Relaxed structures from a DFT study of BF3 adsorbed on bare anatase TiO2(101)

They can include metastable forms and reference structures, such as a clean host or a free molecule. Learned potentials proposed many of the starting structures, and made any amorphous part.

A slab (BF3O96Ti48), relaxed in r2SCAN+rVV10 with the first 36 atoms held:
148
Lattice="11.3252 0 0 0 10.2475 0 0 0 30" pbc="T T F"
O 3.773 1.525 5
O 7.548 1.525 5
O 11.323 1.525 5
O 1.885 6.649 5
O 5.661 6.649 5
O 9.436 6.649 5
O 1.886 3.627 5.66
O 5.661 3.627 5.66
O 9.436 3.627 5.66
O 3.773 8.751 5.66
O 7.548 8.751 5.66
O 11.323 8.751 5.66
Ti 3.774 3.12 5.878
Ti 7.549 3.12 5.878
Ti 11.324 3.12 5.878
Ti 1.886 8.243 5.878
Ti 5.661 8.243 5.878
Ti 9.436 8.243 5.878
Ti 3.773 0.345 6.408
Ti 7.548 0.345 6.408
Ti 11.323 0.345 6.408
O 3.773 5.083 6.402
O 7.548 5.083 6.402
O 11.323 5.083 6.402
Ti 1.885 5.469 6.408
Ti 5.66 5.469 6.408
Ti 9.435 5.469 6.408
O 1.886 10.207 6.402
O 5.661 10.207 6.402
O 9.436 10.207 6.402
O 3.773 2.171 7.378
O 7.549 2.171 7.378
O 11.324 2.171 7.378
O 1.886 7.295 7.378
O 5.661 7.295 7.378
O 9.436 7.295 7.378
O 3.773 10.174 8.441
O 7.551 10.17 8.447
O 11.32 10.17 8.447
O 1.885 5.032 8.464
O 5.662 5.032 8.464
O 9.436 5.035 8.46
Ti 3.773 1.69 9.3
Ti 7.549 1.676 9.318
Ti 11.323 1.676 9.318
Ti 1.878 6.778 9.322
Ti 5.669 6.777 9.322
Ti 9.436 6.787 9.325
O 1.888 2.078 9.372
O 5.66 2.079 9.371
O 9.436 2.079 9.373
O 3.774 7.184 9.364
O 7.549 7.187 9.371
O 11.323 7.188 9.371
O 1.884 8.689 9.917
O 5.663 8.689 9.917
O 9.436 8.688 9.934
O -0.001 3.565 9.969
O 3.773 3.565 9.968
O 7.548 3.565 9.969
Ti 1.883 3.952 10.027
Ti 5.664 3.952 10.028
Ti 9.436 3.956 10.014
Ti 0 9.073 9.985
Ti 3.774 9.052 9.958
Ti 7.547 9.073 9.985
O 0.004 0.614 10.836
O 3.774 0.617 10.83
O 7.543 0.615 10.836
O 1.882 5.733 10.855
O 5.665 5.733 10.855
O 9.436 5.738 10.853
O 0.009 8.663 11.945
O 3.774 8.652 11.909
O 7.538 8.663 11.945
O 1.889 3.527 12.008
O 5.658 3.527 12.009
O 9.436 3.541 11.989
Ti 3.774 0.255 12.722
Ti 7.552 0.212 12.796
Ti 11.32 0.212 12.796
O 9.436 0.609 12.843
Ti 1.873 5.3 12.839
Ti 5.674 5.299 12.839
Ti 9.436 5.318 12.835
O 1.889 0.608 12.866
O 5.658 0.608 12.868
O 3.774 5.696 12.852
O 7.549 5.7 12.874
O 11.323 5.701 12.875
O 1.886 7.202 13.426
O 5.661 7.202 13.426
O 9.436 7.207 13.422
Ti 3.774 7.567 13.405
O 3.774 2.062 13.525
O 7.552 2.081 13.459
O 11.32 2.081 13.458
Ti 9.436 2.484 13.525
Ti 7.549 7.612 13.478
Ti 11.323 7.612 13.478
Ti 1.877 2.477 13.576
Ti 5.671 2.477 13.579
O 3.772 9.345 14.244
O 7.578 9.367 14.318
O 11.296 9.368 14.319
O 1.899 4.258 14.395
O 5.649 4.258 14.395
O 9.436 4.25 14.385
O 0.002 7.131 15.426
O 3.774 7.148 15.437
O 7.546 7.131 15.426
O 1.772 2.044 15.517
O 5.774 2.044 15.519
O 9.436 2.011 15.471
Ti 3.774 9.127 16.114
O 1.869 9.393 16.246
O 5.679 9.394 16.241
O 9.436 9.385 16.341
Ti 9.436 3.855 16.441
O 3.774 4.335 16.435
Ti 0.001 8.987 16.371
Ti 7.546 8.987 16.369
Ti 1.888 3.844 16.457
Ti 5.659 3.842 16.458
O 0.014 4.243 16.467
O 7.534 4.243 16.467
O 3.773 0.68 16.751
Ti 0.006 6.22 16.948
Ti 7.542 6.22 16.948
Ti 1.881 1.047 17.042
Ti 5.666 1.046 17.047
Ti 9.436 1.062 16.976
Ti 3.775 6.258 16.954
O 7.553 0.545 17.212
O 11.319 0.546 17.212
O 1.903 5.747 17.191
O 5.646 5.746 17.191
O 9.436 5.71 17.155
O 9.436 2.679 17.836
O 0.006 7.831 17.791
O 7.54 7.831 17.79
O 3.779 8.046 17.798
O 1.959 2.675 17.866
O 5.589 2.675 17.867
F 2.626 9.879 18.824
F 4.938 9.887 18.812
B 3.782 9.015 18.944
F 3.793 8.377 20.124

A slab (BF3O96Ti48), relaxed in r2SCAN+rVV10 with the first 36 atoms held:
148
Lattice="11.3252 0 0 0 10.2475 0 0 0 30" pbc="T T F"
O 3.773 1.525 5
O 7.548 1.525 5
O 11.323 1.525 5
O 1.885 6.649 5
O 5.661 6.649 5
O 9.436 6.649 5
O 1.886 3.627 5.66
O 5.661 3.627 5.66
O 9.436 3.627 5.66
O 3.773 8.751 5.66
O 7.548 8.751 5.66
O 11.323 8.751 5.66
Ti 3.774 3.12 5.878
Ti 7.549 3.12 5.878
Ti 11.324 3.12 5.878
Ti 1.886 8.243 5.878
Ti 5.661 8.243 5.878
Ti 9.436 8.243 5.878
Ti 3.773 0.345 6.408
Ti 7.548 0.345 6.408
Ti 11.323 0.345 6.408
O 3.773 5.083 6.402
O 7.548 5.083 6.402
O 11.323 5.083 6.402
Ti 1.885 5.469 6.408
Ti 5.66 5.469 6.408
Ti 9.435 5.469 6.408
O 1.886 10.207 6.402
O 5.661 10.207 6.402
O 9.436 10.207 6.402
O 3.773 2.171 7.378
O 7.549 2.171 7.378
O 11.324 2.171 7.378
O 1.886 7.295 7.378
O 5.661 7.295 7.378
O 9.436 7.295 7.378
O 1.885 5.05 8.44
O 5.663 5.046 8.447
O 9.432 5.046 8.447
O 3.774 10.155 8.464
O 7.548 10.159 8.461
O 11.322 10.155 8.464
Ti 3.78 1.654 9.322
Ti 7.548 1.663 9.325
Ti 11.315 1.654 9.322
Ti 1.885 6.814 9.3
Ti 5.661 6.8 9.318
Ti 9.435 6.8 9.318
O 1.885 2.06 9.365
O 5.661 2.063 9.371
O 9.435 2.063 9.372
O -0.001 7.202 9.372
O 3.771 7.202 9.372
O 7.548 7.202 9.373
O 3.774 3.565 9.917
O 7.548 3.565 9.934
O 11.321 3.565 9.917
Ti 1.885 3.928 9.957
Ti 5.659 3.949 9.984
Ti 9.437 3.949 9.984
O 1.885 8.688 9.969
O 5.66 8.689 9.969
O 9.436 8.689 9.969
Ti 3.776 9.076 10.028
Ti 7.548 9.079 10.014
Ti 11.32 9.076 10.028
O 1.885 5.741 10.829
O 5.655 5.738 10.836
O 9.441 5.738 10.836
O 3.776 0.609 10.855
O 7.548 0.614 10.853
O 11.319 0.609 10.855
O 1.885 3.527 11.909
O 5.65 3.539 11.945
O 9.445 3.539 11.945
O 0 8.65 12.009
O 3.769 8.65 12.009
O 7.547 8.664 11.989
Ti 1.884 5.378 12.722
Ti 3.785 0.175 12.839
Ti 7.547 0.193 12.835
Ti 11.309 0.175 12.839
Ti 5.663 5.336 12.796
Ti 9.431 5.336 12.796
O 7.547 5.732 12.843
O 1.885 0.572 12.853
O 5.66 0.576 12.875
O 9.434 0.576 12.875
O 0 5.731 12.866
O 3.769 5.731 12.866
O 3.772 2.078 13.425
O 7.547 2.083 13.421
O 11.322 2.078 13.425
Ti 1.885 2.443 13.405
Ti 5.66 2.488 13.478
Ti 9.434 2.488 13.477
O 1.885 7.185 13.526
O 5.663 7.204 13.459
O 9.431 7.204 13.459
Ti 7.547 7.607 13.525
Ti 3.782 7.6 13.578
Ti 11.313 7.6 13.578
O 1.884 4.221 14.244
O 5.688 4.243 14.319
O 9.406 4.243 14.318
O 0.01 9.381 14.395
O 3.759 9.381 14.395
O 7.547 9.373 14.385
O 1.884 2.024 15.436
O 5.656 2.007 15.426
O 9.437 2.007 15.426
O 7.547 7.135 15.472
O 3.885 7.167 15.518
O 11.209 7.167 15.519
Ti 1.884 4.003 16.114
O 3.789 4.269 16.243
O 11.304 4.27 16.243
O 7.547 4.261 16.341
Ti 5.657 3.863 16.37
Ti 9.436 3.863 16.369
Ti 7.547 8.978 16.441
O 1.884 9.458 16.436
Ti 3.769 8.966 16.458
Ti 11.324 8.966 16.458
O 5.644 9.366 16.468
O 9.45 9.366 16.468
O 1.884 5.803 16.75
Ti 5.652 1.096 16.948
Ti 9.441 1.096 16.948
Ti 1.884 1.134 16.953
Ti 3.776 6.169 17.045
Ti 7.547 6.185 16.976
Ti 11.317 6.17 17.045
O 0.013 0.623 17.191
O 3.756 0.623 17.191
O 7.547 0.585 17.155
O 5.664 5.668 17.212
O 9.429 5.668 17.212
O 5.651 2.707 17.79
O 9.443 2.707 17.79
O 1.883 2.922 17.797
O 7.546 7.802 17.837
O 0.069 7.798 17.867
O 3.699 7.798 17.867
F 0.728 4.76 18.816
F 3.04 4.758 18.817
B 1.883 3.891 18.943
F 1.881 3.253 20.123

A slab (BF3O96Ti48), relaxed in r2SCAN+rVV10 with the first 36 atoms held:
148
Lattice="11.3252 0 0 0 10.2475 0 0 0 30" pbc="T T F"
O 3.773 1.525 5
O 7.548 1.525 5
O 11.323 1.525 5
O 1.885 6.649 5
O 5.661 6.649 5
O 9.436 6.649 5
O 1.886 3.627 5.66
O 5.661 3.627 5.66
O 9.436 3.627 5.66
O 3.773 8.751 5.66
O 7.548 8.751 5.66
O 11.323 8.751 5.66
Ti 3.774 3.12 5.878
Ti 7.549 3.12 5.878
Ti 11.324 3.12 5.878
Ti 1.886 8.243 5.878
Ti 5.661 8.243 5.878
Ti 9.436 8.243 5.878
Ti 3.773 0.345 6.408
Ti 7.548 0.345 6.408
Ti 11.323 0.345 6.408
O 3.773 5.083 6.402
O 7.548 5.083 6.402
O 11.323 5.083 6.402
Ti 1.885 5.469 6.408
Ti 5.66 5.469 6.408
Ti 9.435 5.469 6.408
O 1.886 10.207 6.402
O 5.661 10.207 6.402
O 9.436 10.207 6.402
O 3.773 2.171 7.378
O 7.549 2.171 7.378
O 11.324 2.171 7.378
O 1.886 7.295 7.378
O 5.661 7.295 7.378
O 9.436 7.295 7.378
O 11.323 10.165 8.45
O 1.887 5.04 8.451
O 5.661 5.037 8.459
O 9.434 5.04 8.451
O 3.773 10.166 8.453
O 7.548 10.166 8.453
Ti 3.773 1.67 9.321
Ti 7.549 1.67 9.321
Ti 11.323 1.671 9.32
Ti 1.886 6.794 9.32
Ti 5.661 6.788 9.316
Ti 9.436 6.794 9.32
O 1.886 2.072 9.37
O 5.661 2.072 9.372
O 9.435 2.072 9.37
O 3.775 7.193 9.372
O 7.546 7.193 9.372
O 11.323 7.195 9.369
O 3.774 3.565 9.949
O 7.547 3.565 9.949
O 11.323 3.566 9.946
O 1.887 8.69 9.941
O 5.661 8.688 9.94
O 9.435 8.69 9.941
Ti 5.661 3.943 10.009
Ti 1.886 3.952 9.993
Ti 9.436 3.952 9.993
Ti 3.775 9.074 9.993
Ti 7.546 9.074 9.993
Ti 11.323 9.075 9.99
O 3.778 0.613 10.846
O 7.543 0.613 10.846
O 11.323 0.611 10.841
O 1.886 5.736 10.842
O 5.661 5.73 10.85
O 9.436 5.736 10.842
O 1.893 3.533 11.96
O 5.661 3.522 11.991
O 9.428 3.533 11.96
O 3.776 8.658 11.959
O 7.545 8.658 11.959
O 11.323 8.657 11.957
Ti 3.77 0.197 12.811
Ti 7.552 0.197 12.811
Ti 11.323 0.195 12.808
Ti 1.884 5.319 12.81
Ti 5.66 5.313 12.794
Ti 9.437 5.319 12.811
O 1.887 0.584 12.857
O 5.661 0.588 12.878
O 9.434 0.584 12.857
O 3.776 5.703 12.859
O 7.545 5.703 12.859
O 11.323 5.705 12.857
O 11.323 2.078 13.42
O 1.885 7.199 13.431
O 5.66 7.197 13.439
O 9.435 7.199 13.431
O 3.773 2.069 13.467
O 7.548 2.069 13.467
Ti 1.883 2.478 13.49
Ti 5.661 2.453 13.544
Ti 9.438 2.478 13.49
Ti 3.775 7.595 13.483
Ti 7.546 7.596 13.483
Ti 11.323 7.601 13.486
O 1.884 4.238 14.346
O 9.437 4.238 14.346
O 3.774 9.353 14.344
O 7.547 9.353 14.344
O 11.323 9.357 14.343
O 5.66 4.247 14.368
O 1.851 1.996 15.431
O 9.47 1.996 15.431
O 3.76 7.114 15.431
O 7.561 7.114 15.431
O 11.323 7.109 15.434
O 5.661 2.015 15.513
Ti 5.66 3.88 16.323
Ti 1.883 3.828 16.392
Ti 9.436 3.829 16.392
O 3.771 4.231 16.371
O 7.549 4.232 16.371
O 11.323 4.222 16.383
Ti 11.323 8.937 16.394
Ti 3.743 8.954 16.375
Ti 7.579 8.953 16.375
O 1.876 9.329 16.369
O 9.445 9.329 16.369
O 5.661 9.371 16.383
Ti 1.871 1.056 16.937
Ti 9.45 1.056 16.937
Ti 3.762 6.183 16.945
Ti 7.558 6.183 16.945
Ti 11.323 6.169 16.942
Ti 5.661 0.953 17.012
O 3.747 0.553 17.092
O 7.575 0.552 17.092
O 5.66 5.682 17.132
O 11.323 0.53 17.168
O 1.883 5.669 17.161
O 9.437 5.669 17.161
O 1.885 2.658 17.796
O 9.435 2.657 17.797
O 5.66 2.766 17.847
O 3.768 7.793 17.793
O 7.553 7.793 17.793
O 11.323 7.775 17.805
F 5.66 0.856 19.041
B 5.655 2.379 19.277
F 4.506 2.707 19.896
F 6.797 2.713 19.906
